Relaxed structures: Pm-3m YMg(111) on P63/mmc Zn(0001)

1 cell of YMg(111) on 4 of Zn(0001), with [1-10] along [11-20]; the film is strained by −2.3% and −2.3% in the plane and +0.7% along its normal. The learned potential PET-MAD placed the film on the substrate, for up to three pairs of terminations. DFT then relaxed up to 6 Å on each side of the interface, with the rest of the substrate held and the rest of the film rigid, and the same atoms of each slab alone.

The interface (6 Mg, 6 Y and 20 Zn atoms), relaxed in r2SCAN+rVV10:
32
Lattice="5.2555 0 0 -2.6278 4.5514 0 0 0 38.4" pbc="T T F"
Zn 1.306 0.759 7.518
Zn 3.934 0.759 7.518
Zn -0.008 3.034 7.518
Zn 2.62 3.034 7.518
Zn -0.005 1.516 9.896
Zn 2.623 1.516 9.896
Zn -1.319 3.792 9.896
Zn 1.309 3.792 9.896
Zn 1.314 0.759 12.192
Zn 3.942 0.759 12.192
Zn 0 3.034 12.192
Zn 2.628 3.034 12.192
Zn -0.002 1.476 14.474
Zn -1.342 3.808 14.462
Zn 1.348 3.814 14.473
Zn 2.631 1.513 15.168
Zn 0.013 3.027 16.491
Zn 1.324 0.775 17.599
Zn 3.917 0.773 17.612
Zn 2.619 3.019 17.592
Y -0.013 3.041 19.248
Mg 5.235 0.011 20.079
Y 2.628 1.516 21.155
Mg 0.003 3.03 22.407
Y -2.626 4.548 23.315
Mg 2.621 1.519 24.499
Y -0.007 3.036 25.605
Mg 5.252 0.001 26.627
Y 2.619 1.515 27.809
Mg -0.008 3.03 29.027
Y 2.62 4.547 29.833
Mg 2.62 1.513 30.887

The strained slab of Pm-3m YMg(111) alone (6 Mg and 6 Y atoms), relaxed in r2SCAN+rVV10:
12
Lattice="5.2555 0 0 -2.6278 4.5514 0 0 0 25.6" pbc="T T F"
Y 0.025 3.021 6.867
Mg -2.611 4.543 7.942
Y 2.644 1.507 8.978
Mg 0.019 3.021 10.114
Y -2.619 4.542 11.227
Mg 2.632 1.508 12.326
Y 0.004 3.025 13.432
Mg -2.62 4.541 14.455
Y 2.63 1.505 15.636
Mg 0.003 3.019 16.855
Y 2.63 4.536 17.661
Mg 2.631 1.502 18.714

The interface (6 Mg, 6 Y and 20 Zn atoms), relaxed in r2SCAN+rVV10:
32
Lattice="5.2555 0 0 -2.6278 4.5514 0 0 0 38.4" pbc="T T F"
Zn 1.306 0.759 7.657
Zn 3.934 0.759 7.657
Zn -0.008 3.034 7.657
Zn 2.62 3.034 7.657
Zn -0.005 1.516 10.034
Zn 2.623 1.516 10.034
Zn -1.319 3.792 10.034
Zn 1.309 3.792 10.034
Zn 1.314 0.759 12.331
Zn 3.942 0.759 12.331
Zn 0 3.034 12.331
Zn 2.628 3.034 12.331
Zn 2.629 1.539 14.622
Zn -1.332 3.779 14.622
Zn 1.333 3.782 14.629
Zn -0.002 1.518 14.682
Zn 1.336 0.741 16.849
Zn 3.914 0.752 16.842
Zn -0.001 3.061 16.842
Zn 2.629 3.034 18.125
Mg 0.01 1.511 19.072
Y 0.01 4.545 19.6
Mg 2.644 3.024 20.968
Y 0.007 1.513 22.196
Mg 0.002 4.549 23.104
Y 2.645 3.024 24.308
Mg 0.017 1.506 25.414
Y 0.017 4.537 26.484
Mg 2.646 3.023 27.612
Y 0.021 1.505 28.755
Mg 0.019 4.539 29.764
Y 2.648 3.018 30.822

The strained slab of Pm-3m YMg(111) alone (6 Mg and 6 Y atoms), relaxed in r2SCAN+rVV10:
12
Lattice="5.2555 0 0 -2.6278 4.5514 0 0 0 25.6" pbc="T T F"
Mg 0.007 1.513 6.867
Y 0.008 4.547 7.968
Mg 2.64 3.027 8.746
Y 0.01 1.512 9.987
Mg 0.008 4.548 11.145
Y 2.634 3.033 12.188
Mg 0.006 1.515 13.294
Y 0.006 4.546 14.364
Mg 2.635 3.032 15.492
Y 0.01 1.514 16.635
Mg 0.008 4.548 17.644
Y 2.637 3.027 18.702
